Relaxed structures: R-3m B6As(10-11) on Fd-3m C(110)

2 cells of B6As(10-11) on 6 of C(110), with [1-210] along [1-1-1]; the film is strained by +0.5% and +0.5% in the plane and −0.2% along its normal. The learned potential PET-MAD placed the film on the substrate, for up to three pairs of terminations. DFT then relaxed up to 6 Å on each side of the interface, with the rest of the substrate held and the rest of the film rigid, and the same atoms of each slab alone.

The interface (16 As, 96 B, 132 C and 12 H atoms), relaxed in r2SCAN+rVV10:
256
Lattice="5.0329 3.5588 0 -5.0329 7.1176 0 0 0 48" pbc="T T F"
H -0.001 1.197 7.365
H -1.259 3.25 7.365
H 1.258 3.25 7.365
H 3.774 3.25 7.365
H -2.518 4.755 7.365
H -0.001 4.755 7.365
H 2.515 4.755 7.365
H -3.775 6.809 7.365
H -1.259 6.809 7.365
H 1.258 6.809 7.365
H -2.518 8.314 7.365
H -0.001 8.314 7.365
C 0 1.797 8.276
C 2.516 1.797 8.276
C -1.258 2.65 8.277
C 1.258 2.65 8.277
C -2.517 5.356 8.276
C 0 5.356 8.276
C 2.516 5.356 8.276
C -3.775 6.209 8.277
C -1.258 6.209 8.277
C 1.258 6.209 8.277
C 0 8.915 8.276
C -1.258 9.768 8.277
C 0 0.886 9.505
C -1.259 3.561 9.505
C 1.258 3.561 9.505
C 3.774 3.561 9.505
C -2.517 4.444 9.505
C 0 4.444 9.505
C 2.516 4.444 9.505
C -3.775 7.12 9.505
C -1.259 7.12 9.505
C 1.258 7.12 9.505
C -2.517 8.003 9.505
C 0 8.003 9.505
C 0 1.778 10.761
C -1.259 2.669 10.761
C 1.258 2.669 10.761
C 3.774 2.669 10.761
C -2.516 5.337 10.761
C 0 5.337 10.761
C 2.517 5.337 10.761
C -3.775 6.227 10.761
C -1.259 6.228 10.761
C 1.258 6.228 10.761
C -2.516 8.896 10.761
C 0 8.896 10.761
C 0 0.89 12.015
C -1.258 3.559 12.015
C 1.258 3.559 12.015
C 3.775 3.559 12.015
C -2.517 4.449 12.015
C 0 4.449 12.015
C 2.517 4.448 12.015
C -3.775 7.118 12.015
C -1.258 7.118 12.015
C 1.258 7.118 12.015
C -2.517 8.007 12.015
C 0 8.007 12.015
C 0 1.779 13.273
C 2.516 1.779 13.273
C -1.258 2.669 13.273
C 1.258 2.669 13.273
C 3.775 2.669 13.273
C -2.517 5.338 13.273
C 0 5.338 13.273
C 2.517 5.338 13.273
C -3.775 6.228 13.273
C -1.258 6.228 13.273
C 1.258 6.228 13.273
C 0 8.897 13.273
C 0 0.89 14.532
C -1.258 3.559 14.532
C 1.258 3.559 14.532
C 3.775 3.559 14.532
C -2.517 4.449 14.532
C 0 4.449 14.532
C 2.517 4.448 14.532
C -3.775 7.118 14.532
C -1.258 7.118 14.532
C 1.258 7.118 14.532
C -2.517 8.007 14.532
C 0 8.007 14.532
C 0 1.779 15.79
C 2.516 1.779 15.79
C -1.258 2.669 15.79
C 1.258 2.669 15.79
C 3.775 2.669 15.79
C -2.517 5.338 15.79
C 0 5.338 15.79
C 2.517 5.338 15.79
C -3.775 6.228 15.79
C -1.258 6.228 15.79
C 1.258 6.228 15.79
C 0 8.897 15.79
C 0 0.89 17.048
C -1.258 3.559 17.048
C 1.258 3.559 17.048
C 3.775 3.559 17.048
C -2.517 4.449 17.048
C 0 4.449 17.048
C 2.517 4.448 17.048
C -3.775 7.118 17.048
C -1.258 7.118 17.048
C 1.258 7.118 17.048
C -2.517 8.007 17.048
C 0 8.007 17.048
C 0.005 1.778 18.306
C 2.523 1.784 18.286
C -1.25 2.663 18.321
C 1.267 2.664 18.287
C 3.779 2.677 18.301
C -2.51 5.317 18.304
C 0 5.331 18.297
C 2.515 5.355 18.301
C -3.768 6.216 18.308
C -1.247 6.216 18.293
C 1.245 6.231 18.327
C 0.005 8.904 18.329
C 3.767 3.602 19.54
C 2.517 4.495 19.545
C 0.007 0.869 19.56
C -1.241 3.521 19.615
C 1.27 3.604 19.56
C -2.515 4.36 19.571
C 0 4.405 19.577
C -3.77 7.128 19.563
C 1.241 7.124 19.631
C -1.242 7.174 19.575
C -2.509 7.98 19.557
C -0.013 8.048 19.632
C 2.494 1.868 20.637
C 1.296 2.534 20.579
C -2.492 5.357 20.628
C -1.214 6.093 20.56
C -0.028 5.401 20.667
C -3.744 6.202 20.746
C 0.075 1.737 20.81
C 3.68 2.745 20.776
C 2.514 5.36 20.838
C -1.188 2.646 20.918
C 1.203 6.213 20.933
C -0.074 9.01 20.952
As 2.726 3.954 22.177
As -2.659 6.028 22.389
B 0.375 1.515 22.464
B 0.781 6.824 22.482
B -0.237 8.317 22.45
B -0.681 2.976 22.56
B 1.088 3.057 23.036
B -0.98 6.864 23.054
B 3.918 4.999 23.29
B 1.24 8.331 23.279
B 1.711 1.571 23.845
B 0.175 0.44 23.947
B 0.155 5.784 23.91
B -1.547 8.321 23.942
B -0.09 4.039 23.978
B 1.742 6.857 24.031
B -0.028 9.348 24.037
B -1.6 2.927 24.116
B 1.187 3.051 24.79
B -1.071 6.807 24.808
B 3.998 4.984 24.944
B 1.18 8.351 24.944
B 0.659 1.478 25.307
B 0.575 6.784 25.349
B -0.411 2.939 25.568
B -0.446 8.277 25.557
As 2.552 4.03 25.919
As -2.457 5.83 25.918
As 1.298 5.812 26.922
As -3.712 7.608 26.907
B -0.725 3.358 27.254
B -0.725 8.696 27.254
B 3.273 3.046 27.502
B -1.76 4.825 27.502
B -0.1 4.867 27.965
B 2.691 6.816 27.962
B -2.342 8.596 27.962
B -0.1 10.205 27.965
B -1.114 2.253 28.756
B 0.437 3.356 28.754
B -1.114 7.592 28.756
B 0.437 8.694 28.754
B 2.171 2.949 28.9
B 3.721 4.053 28.901
B -2.862 4.728 28.9
B -1.312 5.832 28.901
B -0.079 4.828 29.695
B 2.712 6.778 29.692
B -2.321 8.558 29.692
B -0.079 10.166 29.695
B -0.666 3.262 30.156
B -0.666 8.6 30.156
B 3.333 2.95 30.403
B -1.7 4.729 30.403
As 1.305 5.82 30.753
As -3.728 7.6 30.753
As 0.044 2.269 31.741
As 0.043 7.607 31.741
B 3.048 3.36 32.092
B -1.984 5.139 32.092
B 2.014 4.827 32.34
B -3.019 6.607 32.34
B 1.431 3.26 32.8
B 3.673 4.869 32.803
B -1.359 6.648 32.803
B 1.431 8.598 32.8
B 2.659 2.255 33.593
B 4.21 3.358 33.592
B -2.374 4.035 33.593
B -0.823 5.137 33.592
B 0.912 4.73 33.737
B 2.461 5.834 33.739
B -4.121 6.509 33.737
B -2.572 7.614 33.739
B 1.452 3.222 34.529
B 3.694 4.83 34.532
B -1.339 6.609 34.532
B 1.452 8.56 34.529
B 3.108 3.264 34.993
B -1.925 5.043 34.993
B 2.073 4.731 35.241
B -2.96 6.511 35.241
As 0.045 2.264 35.59
As 0.045 7.602 35.59
As -1.213 4.048 36.557
As -1.213 9.386 36.557
B 1.777 5.153 36.952
B -3.256 6.933 36.952
B 0.752 1.265 37.173
B 0.752 6.603 37.173
B 0.138 5.042 37.636
B 2.431 6.663 37.633
B -2.602 8.442 37.633
B 0.138 10.38 37.636
B 2.95 5.16 38.448
B -2.083 6.939 38.448
B -0.409 1.161 38.533
B 1.238 2.324 38.53
B 1.38 4.049 38.451
B -3.653 5.829 38.451
B -0.409 6.499 38.533
B 1.238 7.662 38.53
B 0.095 4.981 39.4
B 2.504 6.683 39.397
B -2.529 8.463 39.397
B 0.095 10.319 39.4
B 1.769 5.168 39.738
B -3.264 6.947 39.738
B 0.811 1.188 39.805
B 0.811 6.526 39.805
As -1.133 3.932 40.669
As -1.133 9.27 40.669

The strained slab of R-3m B6As(10-11) alone (16 As and 96 B atoms), relaxed in r2SCAN+rVV10:
112
Lattice="5.0329 3.5588 0 -5.0329 7.1176 0 0 0 32" pbc="T T F"
As 2.014 4.803 6.572
As -1.899 4.998 6.583
B 0.305 1.881 7.385
B -0.196 7.927 7.415
B -0.726 3.338 7.497
B 0.84 6.462 7.459
B 1.075 3.351 7.775
B 3.696 5.204 7.776
B -0.974 6.471 7.765
B 1.436 8.175 7.765
B 0.063 0.471 8.443
B 1.715 1.639 8.442
B -1.57 8.186 8.521
B 0.018 9.309 8.521
B 0.155 5.731 8.92
B 1.758 6.864 8.919
B -1.601 2.953 8.992
B -0.07 4.035 8.992
B 1.232 3.011 9.534
B 3.963 4.943 9.535
B -1.105 6.775 9.545
B 1.194 8.4 9.544
B 0.64 1.407 9.921
B 0.537 6.892 10.15
B -0.467 8.312 10.201
B -0.375 2.844 10.314
As 2.572 4.012 10.623
As -2.485 5.824 10.629
As 1.297 5.818 11.639
As -3.73 7.59 11.578
B -0.729 3.344 11.954
B -0.729 8.682 11.954
B 3.269 3.032 12.202
B -1.764 4.811 12.202
B -0.104 4.853 12.665
B 2.687 6.802 12.662
B -2.346 8.582 12.662
B -0.104 10.191 12.665
B -1.118 2.239 13.456
B 0.433 3.341 13.454
B -1.118 7.577 13.456
B 0.433 8.68 13.454
B 2.167 2.934 13.6
B 3.717 4.039 13.601
B -2.866 4.714 13.6
B -1.316 5.818 13.601
B -0.083 4.814 14.395
B 2.708 6.764 14.392
B -2.325 8.544 14.392
B -0.083 10.152 14.395
B -0.67 3.248 14.856
B -0.67 8.586 14.856
B 3.329 2.936 15.103
B -1.704 4.715 15.103
As 1.3 5.806 15.453
As -3.732 7.586 15.453
As 0.039 2.255 16.441
As 0.039 7.593 16.441
B 3.044 3.346 16.791
B -1.988 5.125 16.791
B 2.01 4.813 17.04
B -3.023 6.592 17.04
B 1.427 3.245 17.5
B 3.669 4.855 17.503
B -1.363 6.634 17.503
B 1.427 8.584 17.5
B 2.655 2.241 18.293
B 4.206 3.344 18.292
B -2.378 4.021 18.293
B -0.827 5.123 18.292
B 0.908 4.716 18.438
B 2.457 5.82 18.439
B -4.125 6.495 18.438
B -2.576 7.6 18.439
B 1.448 3.207 19.23
B 3.69 4.816 19.232
B -1.343 6.595 19.232
B 1.448 8.546 19.23
B 3.104 3.25 19.693
B -1.929 5.029 19.693
B 2.069 4.717 19.941
B -2.964 6.497 19.941
As 0.041 2.25 20.29
As 0.041 7.588 20.29
As -1.217 4.034 21.258
As -1.217 9.372 21.258
B 1.773 5.139 21.652
B -3.26 6.919 21.652
B 0.748 1.251 21.873
B 0.748 6.589 21.873
B 0.134 5.028 22.337
B 2.427 6.649 22.333
B -2.606 8.428 22.333
B 0.134 10.366 22.337
B 2.946 5.145 23.148
B -2.087 6.925 23.148
B -0.413 1.147 23.233
B 1.234 2.31 23.23
B 1.376 4.035 23.151
B -3.657 5.815 23.151
B -0.413 6.485 23.233
B 1.234 7.648 23.23
B 0.091 4.967 24.1
B 2.5 6.669 24.097
B -2.533 8.448 24.097
B 0.091 10.305 24.1
B 1.765 5.154 24.438
B -3.268 6.933 24.438
B 0.807 1.174 24.505
B 0.807 6.512 24.505
As -1.137 3.918 25.369
As -1.137 9.256 25.369
